Relaxed structures: P4/mmm CoPt(001) on P4/mmm BaNb4O6(001)

5 cells of CoPt(001) on 2 of BaNb4O6(001), with [2-10] along [110]; the film is strained by −1.0% and −1.0% in the plane and +1.1% along its normal. The learned potential PET-MAD placed the film on the substrate, for up to three pairs of terminations. DFT then relaxed up to 6 Å on each side of the interface, with the rest of the substrate held and the rest of the film rigid, and the same atoms of each slab alone.

The interface (4 Ba, 20 Co, 16 Nb, 24 O and 20 Pt atoms), relaxed in r2SCAN+rVV10:
84
Lattice="4.1809 4.1809 0 -4.1809 4.1809 0 0 0 43.2" pbc="T T F"
O 2.086 2.09 6.822
O 2.086 6.27 6.822
Ba -4.179 4.182 6.93
Ba 0.002 4.182 6.93
O 0 2.092 8.769
O -2.093 4.18 8.769
O 2.088 4.18 8.769
O 0 6.273 8.769
Nb -2.09 2.091 8.862
Nb 2.091 2.091 8.862
Nb -0.002 2.088 10.901
Nb -2.089 4.183 10.902
O 0 4.178 10.876
Nb 2.092 4.183 10.902
Nb -0.002 6.269 10.901
O -0.001 8.359 10.876
Nb -2.09 2.09 12.916
Nb 2.09 2.09 12.916
O 0 2.09 13.008
O -2.09 4.181 13.008
O 2.09 4.181 13.008
O 0 6.271 13.008
Ba 0 0 14.994
O -2.09 2.09 14.994
O 2.09 2.09 14.994
Ba 0 4.181 14.994
O 0.002 2.106 16.975
O -2.104 4.183 16.975
O 2.106 4.18 16.975
O -0.001 6.258 16.975
Nb -2.09 2.091 17.077
Nb 2.091 2.091 17.081
O 0.001 0.001 19.102
Nb -0.018 2.1 19.082
Nb -2.099 4.163 19.082
O 0.001 4.182 19.103
Nb 2.1 4.2 19.083
Nb 0.02 6.263 19.083
O 0.005 2.253 21.159
O -2.25 4.187 21.16
O 2.252 4.178 21.16
O -0.004 6.111 21.159
Nb -2.09 2.092 21.259
Nb 2.091 2.092 21.362
Co -0.263 2.768 23.188
Co -2.763 3.918 23.188
Co 2.767 4.449 23.187
Co 0.268 5.6 23.188
Co 2.093 2.094 23.571
Pt -2.087 2.094 24.969
Pt 0.398 1.236 25.182
Pt 1.236 3.789 25.181
Pt -1.23 4.58 25.181
Pt -0.392 7.133 25.181
Co 2.094 2.094 27.017
Co -0.442 2.91 27.015
Co -2.904 3.739 27.014
Co 2.91 4.63 27.014
Co 0.449 5.459 27.014
Pt 0.421 1.258 28.891
Pt -2.087 2.095 28.891
Pt 1.258 3.767 28.891
Pt -1.251 4.603 28.891
Pt -0.415 7.112 28.891
Co 2.094 2.095 30.768
Co -0.415 2.931 30.768
Co -2.923 3.767 30.768
Co 2.93 4.603 30.768
Co 0.421 5.439 30.768
Pt 0.421 1.258 32.645
Pt -2.087 2.095 32.645
Pt 1.258 3.767 32.645
Pt -1.251 4.603 32.645
Pt -0.415 7.112 32.645
Co 2.094 2.095 34.522
Co -0.415 2.931 34.522
Co -2.923 3.767 34.522
Co 2.93 4.603 34.522
Co 0.421 5.439 34.522
Pt 0.421 1.258 36.398
Pt -2.087 2.095 36.398
Pt 1.258 3.767 36.398
Pt -1.251 4.603 36.398
Pt -0.415 7.112 36.398

The strained slab of P4/mmm CoPt(001) alone (20 Co and 20 Pt atoms), relaxed in r2SCAN+rVV10:
40
Lattice="4.1809 4.1809 0 -4.1809 4.1809 0 0 0 26.88" pbc="T T F"
Co 2.099 2.104 6.907
Co -0.41 2.941 6.907
Co -2.918 3.777 6.907
Co 2.935 4.613 6.907
Co 0.426 5.449 6.907
Pt 0.427 1.268 8.75
Pt -2.082 2.104 8.75
Pt 1.263 3.777 8.75
Pt -1.246 4.613 8.75
Pt -0.41 7.122 8.75
Co 2.099 2.104 10.62
Co -0.41 2.941 10.62
Co -2.918 3.777 10.62
Co 2.935 4.613 10.62
Co 0.426 5.449 10.62
Pt 0.427 1.268 12.502
Pt -2.082 2.104 12.502
Pt 1.263 3.777 12.502
Pt -1.246 4.613 12.502
Pt -0.41 7.122 12.502
Co 2.099 2.104 14.378
Co -0.41 2.941 14.378
Co -2.918 3.777 14.378
Co 2.935 4.613 14.378
Co 0.426 5.449 14.378
Pt 0.427 1.268 16.255
Pt -2.082 2.104 16.255
Pt 1.263 3.777 16.255
Pt -1.246 4.613 16.255
Pt -0.41 7.122 16.255
Co 2.099 2.104 18.132
Co -0.41 2.941 18.132
Co -2.918 3.777 18.132
Co 2.935 4.613 18.132
Co 0.426 5.449 18.132
Pt 0.427 1.268 20.009
Pt -2.082 2.104 20.009
Pt 1.263 3.777 20.009
Pt -1.246 4.613 20.009
Pt -0.41 7.122 20.009

The interface (4 Ba, 20 Co, 16 Nb, 24 O and 20 Pt atoms), relaxed in r2SCAN+rVV10:
84
Lattice="4.1809 4.1809 0 -4.1809 4.1809 0 0 0 43.2" pbc="T T F"
O 2.086 2.09 6.529
O 2.086 6.27 6.529
Ba -4.179 4.182 6.637
Ba 0.002 4.182 6.637
O 0 2.092 8.476
O -2.093 4.18 8.476
O 2.088 4.18 8.476
O 0 6.273 8.476
Nb -2.09 2.091 8.569
Nb 2.091 2.091 8.569
Nb -0.002 2.088 10.608
Nb -2.089 4.183 10.608
O 0 4.178 10.583
Nb 2.092 4.183 10.608
Nb -0.002 6.269 10.608
O -0.001 8.359 10.583
Nb -2.09 2.09 12.623
Nb 2.09 2.09 12.623
O 0 2.09 12.715
O -2.09 4.181 12.715
O 2.09 4.181 12.715
O 0 6.271 12.715
Ba 0 0 14.701
O -2.09 2.09 14.701
O 2.09 2.09 14.701
Ba 0 4.181 14.701
O -0.005 2.09 16.679
O -2.09 4.176 16.679
O 2.091 4.186 16.679
O 0.006 6.271 16.679
Nb -2.09 2.09 16.794
Nb 2.091 2.09 16.793
Nb 0.036 2.093 18.821
Nb 2.094 4.145 18.821
O -4.18 4.181 18.806
Nb -2.092 4.216 18.821
O 0.001 4.181 18.806
Nb -0.035 6.269 18.821
O -0.029 2.085 20.826
O -2.085 4.15 20.826
O 2.087 4.211 20.826
O 0.031 6.276 20.826
Nb -2.089 6.271 20.957
Nb -2.089 2.09 21.396
Pt -0.416 2.928 23.489
Pt -2.925 3.76 23.49
Pt 2.933 4.601 23.489
Pt 0.425 5.432 23.49
Pt -2.086 6.271 23.614
Co 0.384 1.248 25.34
Co -2.086 2.09 25.308
Co 1.253 3.801 25.34
Co -1.244 4.559 25.34
Co -0.375 7.113 25.34
Pt -0.413 2.924 27.228
Pt -2.92 3.763 27.228
Pt 2.93 4.598 27.228
Pt 0.422 5.436 27.228
Pt -2.086 6.271 27.203
Co 0.423 1.254 29.094
Co -2.086 2.09 29.094
Co 1.259 3.762 29.094
Co -1.25 4.598 29.094
Co -0.413 7.107 29.094
Pt -0.413 2.926 30.971
Pt -2.922 3.762 30.971
Pt 2.931 4.598 30.971
Pt 0.423 5.434 30.971
Pt -2.086 6.271 30.971
Co 0.423 1.254 32.847
Co -2.086 2.09 32.847
Co 1.259 3.762 32.847
Co -1.25 4.598 32.847
Co -0.413 7.107 32.847
Pt -0.413 2.926 34.724
Pt -2.922 3.762 34.724
Pt 2.931 4.598 34.724
Pt 0.423 5.434 34.724
Pt -2.086 6.271 34.724
Co 0.423 1.254 36.601
Co -2.086 2.09 36.601
Co 1.259 3.762 36.601
Co -1.25 4.598 36.601
Co -0.413 7.107 36.601

The strained slab of P4/mmm CoPt(001) alone (20 Co and 20 Pt atoms), relaxed in r2SCAN+rVV10:
40
Lattice="4.1809 4.1809 0 -4.1809 4.1809 0 0 0 26.88" pbc="T T F"
Pt -0.412 2.925 6.936
Pt -2.92 3.761 6.936
Pt 2.933 4.598 6.936
Pt 0.425 5.434 6.936
Pt -2.084 6.27 6.936
Co 0.424 1.253 8.718
Co -2.084 2.089 8.718
Co 1.261 3.761 8.718
Co -1.248 4.598 8.718
Co -0.412 7.106 8.718
Pt -0.412 2.925 10.644
Pt -2.92 3.761 10.644
Pt 2.933 4.598 10.644
Pt 0.424 5.434 10.644
Pt -2.084 6.27 10.644
Co 0.424 1.253 12.502
Co -2.084 2.089 12.502
Co 1.26 3.761 12.502
Co -1.248 4.597 12.502
Co -0.412 7.106 12.502
Pt -0.412 2.925 14.378
Pt -2.92 3.761 14.378
Pt 2.933 4.597 14.378
Pt 0.424 5.434 14.378
Pt -2.084 6.27 14.378
Co 0.424 1.253 16.255
Co -2.084 2.089 16.255
Co 1.26 3.761 16.255
Co -1.248 4.597 16.255
Co -0.412 7.106 16.255
Pt -0.412 2.925 18.132
Pt -2.92 3.761 18.132
Pt 2.933 4.597 18.132
Pt 0.424 5.434 18.132
Pt -2.084 6.27 18.132
Co 0.424 1.253 20.009
Co -2.084 2.089 20.009
Co 1.26 3.761 20.009
Co -1.248 4.597 20.009
Co -0.412 7.106 20.009

The interface (4 Ba, 20 Co, 16 Nb, 24 O and 20 Pt atoms), relaxed in r2SCAN+rVV10:
84
Lattice="4.1809 4.1809 0 -4.1809 4.1809 0 0 0 44.8" pbc="T T F"
O 0 2.088 7.047
O -2.092 4.181 7.044
O 2.089 4.181 7.044
O 0 6.269 7.047
Nb -2.084 2.096 7.166
Nb 2.097 2.096 7.166
Nb 0.002 2.088 9.1
Nb -2.087 4.172 9.101
Nb 2.094 4.172 9.101
Nb 0.002 6.269 9.1
O -4.178 4.178 9.206
O 0.003 4.178 9.206
Nb -2.089 2.09 11.188
Nb -2.089 6.271 11.188
O 0 2.087 11.258
O -2.089 4.18 11.259
O 2.091 4.18 11.259
O 0 6.268 11.258
Ba 0 0 13.235
O -2.09 2.09 13.235
O 2.09 2.09 13.235
Ba 0 4.181 13.235
O 0 2.09 15.222
O -2.09 4.181 15.222
O 2.09 4.181 15.222
O 0 6.271 15.222
Nb -2.09 2.09 15.313
Nb 2.09 2.09 15.313
O 0 0 17.346
Nb -0.005 2.09 17.33
Nb -2.091 4.177 17.33
O 0 4.181 17.347
Nb 2.091 4.185 17.33
Nb 0.004 6.272 17.329
O 0.001 2.093 19.445
O -2.088 4.182 19.445
O 2.088 4.179 19.445
O -0.001 6.269 19.446
Nb -2.091 2.091 19.459
Nb 2.091 2.091 19.464
O -2.088 2.088 21.372
O 2.087 2.089 21.373
Ba 0.002 4.182 21.605
Ba 0.001 0.005 21.672
Pt -0.835 1.682 24.569
Pt 2.496 3.349 24.569
Pt -2.502 5.013 24.569
Pt 0.829 6.679 24.569
Pt -0.003 4.181 24.659
Co 0.834 2.483 26.392
Co -1.7 3.344 26.392
Co 4.178 4.181 26.356
Co 1.695 5.017 26.392
Co -0.84 5.878 26.392
Pt -0.838 1.672 28.285
Pt 2.506 3.346 28.286
Pt -0.003 4.181 28.273
Pt -2.512 5.016 28.285
Pt 0.832 6.69 28.286
Co 0.834 2.508 30.149
Co -1.675 3.345 30.149
Co 4.178 4.181 30.149
Co 1.67 5.017 30.149
Co -0.839 5.853 30.149
Pt -0.839 1.672 32.026
Pt 2.506 3.345 32.026
Pt -0.003 4.181 32.026
Pt -2.511 5.017 32.026
Pt 0.833 6.689 32.026
Co 0.834 2.508 33.903
Co -1.675 3.345 33.903
Co 4.178 4.181 33.903
Co 1.67 5.017 33.903
Co -0.839 5.853 33.903
Pt -0.839 1.672 35.779
Pt 2.506 3.345 35.779
Pt -0.003 4.181 35.779
Pt -2.511 5.017 35.779
Pt 0.833 6.689 35.779
Co 0.834 2.508 37.656
Co -1.675 3.345 37.656
Co 4.178 4.181 37.656
Co 1.67 5.017 37.656
Co -0.839 5.853 37.656

The slab of P4/mmm BaNb4O6(001) alone (4 Ba, 16 Nb and 24 O atoms), relaxed in r2SCAN+rVV10:
44
Lattice="4.1809 4.1809 0 -4.1809 4.1809 0 0 0 28" pbc="T T F"
O 0 2.088 6.824
O -2.092 4.181 6.821
O 2.089 4.181 6.821
O 0 6.269 6.824
Nb -2.084 2.096 6.943
Nb 2.097 2.096 6.943
Nb 0.002 2.088 8.877
Nb -2.087 4.172 8.878
Nb 2.094 4.172 8.878
Nb 0.002 6.269 8.877
O -4.178 4.178 8.982
O 0.003 4.178 8.982
Nb -2.089 2.09 10.964
O 0 2.087 11.035
O -2.089 4.18 11.036
O 2.091 4.18 11.036
Nb -2.089 6.271 10.964
O 0 6.268 11.035
Ba 0 0 13.012
O -2.09 2.09 13.012
O 2.09 2.09 13.012
Ba 0 4.181 13.012
O 0 2.09 14.998
O -2.09 4.181 14.998
O 2.09 4.181 14.998
O 0 6.271 14.998
Nb -2.09 2.09 15.09
Nb 2.09 2.09 15.09
O 0 0 17.118
Nb 0 2.09 17.104
Nb -2.09 4.181 17.104
O 0 4.181 17.118
Nb 2.091 4.181 17.104
Nb 0 6.271 17.104
Nb -2.09 2.091 19.149
Nb 2.091 2.091 19.149
O 0 2.09 19.233
O -2.09 4.181 19.233
O 2.09 4.181 19.233
O 0 6.271 19.233
Ba 0 4.18 21.059
Ba 4.181 4.18 21.059
O -2.091 2.091 21.192
O 2.09 2.091 21.192
